Relaxed structures from a DFT study of these cases:
- the reaction C2H5O* + H* → EtOH at a full inhibitor layer of ethanol (bound by EtOH + OH* → C2H5O* + H2O; 3.4 per nm²) on amorphous SiO2 with 4.1 OH per nm²
- the reaction C2H5O* → C2H4 + OH* at a full inhibitor layer of ethanol (bound by EtOH + OH* → C2H5O* + H2O; 3.4 per nm²) on amorphous SiO2 with 4.1 OH per nm²

They can include metastable forms and reference structures, such as a clean host or a free molecule. Learned potentials proposed many of the starting structures, and made any amorphous part.

A slab (C8H26O59Si29), relaxed in r2SCAN+rVV10 with the first 34 atoms held:
122
Lattice="12.0481 0 0 -0.1842 12.0409 0 0 0 27.5" pbc="T T F"
H 6.495 8.504 6
H 1.397 2.37 6.221
H 5.891 4.253 6.189
H 11.44 11.547 6.235
O 0.269 11.591 6.618
O 0.771 2.226 6.933
O 8.161 3.645 7.092
H 10.633 4.226 7.212
Si 6.606 3.958 7.436
Si 6.571 8.685 7.449
Si 0.771 0.764 7.654
O 7.192 10.182 7.743
H 2.94 4.14 7.884
Si 9.444 3.98 8.027
O 5.941 2.668 8.148
O 7.549 7.546 8.092
O 5.076 8.57 8.086
O 2.237 0.405 8.21
O 6.488 5.182 8.481
O 9.145 0.083 8.704
O 11.695 0.874 8.784
O 9.067 5.368 8.81
O 3.884 10.753 8.875
O 9.703 2.679 8.951
Si 7.654 6.183 8.968
Si 7.948 10.878 9
Si 3.326 0.06 9.347
Si 10.2 1.178 9.301
Si 4.285 9.267 9.312
O 8.806 9.659 9.647
O 2.968 8.441 9.835
O 6.863 11.426 10.101
O 5.329 9.28 10.562
O 2.308 11.819 10.685
Si 3.034 4.297 9.328
O 3.095 5.895 9.425
O 4.473 1.157 9.659
Si 5.366 2.505 9.658
O 4.387 3.731 9.998
O 1.819 3.633 10.173
O 7.281 6.381 10.532
Si 2.893 7.009 10.543
O 6.555 2.618 10.756
O 10.331 1.072 10.902
O 1.44 6.759 11.201
Si 9.164 9.461 11.221
O 11.724 3.243 11.513
O 10.645 9.974 11.546
O 4.146 7.034 11.581
O 8.982 7.921 11.627
O 9.058 3.178 11.74
Si 1.282 3.31 11.67
Si 7.09 11.495 11.722
Si 10.451 2.342 11.911
Si 7.67 7.035 11.948
Si 4.988 8.396 11.921
Si 7.616 2.459 11.963
Si 1.968 0.271 12.127
O 7.934 0.878 12.07
O 8.126 10.33 12.101
O 1.937 1.91 12.218
O 0.284 11.792 12.332
O 6.42 7.932 12.514
O 1.609 4.581 12.662
Si 1.135 6.145 12.664
O 5.838 11.362 12.749
Si 11.368 10.609 12.839
O 4.03 9.241 12.911
O 8.016 5.957 13.111
O 11.627 6.308 13.09
O 2.678 11.562 13.26
O 10.715 1.831 13.409
O 7.098 2.912 13.428
O 0.195 9.378 13.442
O 1.913 7.168 13.672
O 10.33 11.285 13.894
Si 3.346 10.259 13.971
O 9.56 7.699 14.338
Si 1.124 8.423 14.368
Si 5.872 11.468 14.405
Si 10.21 0.742 14.501
Si 10.94 6.813 14.484
Si 8.661 6.3 14.572
O 8.68 1.138 14.818
Si 7.326 2.034 14.788
O 6.099 0.975 14.85
H 5.986 5.17 14.921
H 7.388 8.702 14.886
O 2.285 9.421 14.901
O 4.493 10.814 14.95
O 10.059 5.514 15.027
H 5.726 6.925 14.961
O 7.13 10.719 15.053
H 0.804 0.257 15.165
O 0.033 7.636 15.328
C 6.13 6.073 15.517
O 7.546 6.28 15.715
C 7.19 9.434 15.668
O 11.004 0.897 15.897
O 7.298 3.085 16.004
C 0.28 0.399 16.12
H 6.223 9.198 16.126
H 9.243 9.684 16.216
H 11.584 10.37 16.346
H 0.819 1.175 16.667
H 4.402 5.803 16.746
C 8.294 9.445 16.696
C 5.477 5.947 16.867
C 0.057 11.15 16.905
H 9.807 3.242 17.002
H 1.07 10.805 17.118
H 8.379 8.463 17.165
C 7.743 2.741 17.329
H 7.925 1.662 17.397
H 5.883 5.091 17.406
H 5.641 6.847 17.463
H 8.09 10.189 17.467
H 8.811 4.587 17.578
C 8.991 3.516 17.671
H 11.578 11.297 17.849
H 6.923 2.984 18.01
H 9.294 3.295 18.697

A slab (C8H28O60Si29), relaxed in r2SCAN+rVV10 with the first 34 atoms held:
125
Lattice="12.0481 0 0 -0.1842 12.0409 0 0 0 27.5" pbc="T T F"
H 6.495 8.504 6
H 1.397 2.37 6.221
H 5.891 4.253 6.189
H 11.44 11.547 6.235
O 0.269 11.591 6.618
O 0.771 2.226 6.933
O 8.161 3.645 7.092
H 10.633 4.226 7.212
Si 6.606 3.958 7.436
Si 6.571 8.685 7.449
Si 0.771 0.764 7.654
O 7.192 10.182 7.743
H 2.94 4.14 7.884
Si 9.444 3.98 8.027
O 5.941 2.668 8.148
O 7.549 7.546 8.092
O 5.076 8.57 8.086
O 2.237 0.405 8.21
O 6.488 5.182 8.481
O 9.145 0.083 8.704
O 11.695 0.874 8.784
O 9.067 5.368 8.81
O 3.884 10.753 8.875
O 9.703 2.679 8.951
Si 7.654 6.183 8.968
Si 7.948 10.878 9
Si 3.326 0.06 9.347
Si 10.2 1.178 9.301
Si 4.285 9.267 9.312
O 8.806 9.659 9.647
O 2.968 8.441 9.835
O 6.863 11.426 10.101
O 5.329 9.28 10.562
O 2.308 11.819 10.685
Si 3.007 4.294 9.331
O 3.005 5.89 9.461
O 4.467 1.165 9.659
Si 5.358 2.516 9.659
O 4.376 3.745 9.988
O 1.799 3.594 10.159
O 7.304 6.462 10.514
Si 2.854 7.021 10.571
O 6.539 2.628 10.768
O 10.341 1.092 10.903
Si 9.187 9.481 11.221
O 1.412 6.795 11.284
O 10.668 10.017 11.511
O 11.729 3.269 11.566
O 4.138 7.027 11.576
Si 1.296 3.309 11.675
O 9.01 7.966 11.735
Si 7.093 11.491 11.716
O 9.039 3.169 11.757
Si 10.446 2.355 11.927
Si 4.981 8.39 11.913
Si 7.594 2.456 11.984
Si 7.679 7.065 11.956
Si 2.004 0.283 12.136
O 7.918 0.876 12.078
O 8.159 10.357 12.098
O 1.959 1.918 12.224
O 0.324 11.802 12.37
O 6.413 7.942 12.517
O 1.701 4.575 12.648
Si 1.179 6.122 12.743
O 5.847 11.301 12.734
Si 11.394 10.614 12.823
O 3.996 9.235 12.875
O 8.009 5.906 13.01
O 2.754 11.608 13.26
O 10.727 1.803 13.406
O 7.039 2.866 13.45
O 11.719 6.139 13.352
O 0.209 9.359 13.384
O 1.946 7.183 13.73
O 10.347 11.263 13.895
Si 3.382 10.275 13.953
Si 1.148 8.476 14.363
Si 5.938 11.373 14.389
Si 10.22 0.724 14.5
Si 8.538 5.707 14.529
H 8.097 8.845 14.541
O 9.232 4.238 14.58
H 5.599 6.524 14.586
O 8.703 1.142 14.844
Si 7.314 1.988 14.807
O 6.144 0.867 14.852
H 5.804 4.787 14.865
Si 11.287 6.501 14.899
O 9.708 6.792 14.909
O 2.288 9.495 14.881
O 4.566 10.718 14.942
O 7.224 10.637 14.994
H 0.81 0.177 15.171
H 9.877 4.093 15.282
C 5.946 5.776 15.306
H 6.508 8.714 15.317
C 7.454 9.265 15.319
O 0.117 7.783 15.422
O 7.339 6.001 15.565
O 11.03 0.885 15.89
O 11.548 5.236 15.898
C 0.29 0.351 16.121
O 7.138 2.958 16.078
H 0.36 5.142 16.309
H 4.122 5.765 16.43
H 11.524 10.347 16.385
C 5.192 5.895 16.607
H 9.069 9.738 16.647
H 0.853 1.118 16.658
C 8.126 9.188 16.668
H 8.33 8.148 16.92
C 0.026 11.117 16.928
H 5.352 6.877 17.056
H 1.028 10.739 17.138
H 9.607 2.7 17.232
H 5.527 5.131 17.309
C 7.463 2.548 17.411
H 7.488 9.624 17.439
H 7.471 1.454 17.482
H 8.792 4.208 17.72
C 8.798 3.122 17.831
H 11.562 11.3 17.874
H 6.661 2.915 18.056
H 8.996 2.882 18.878
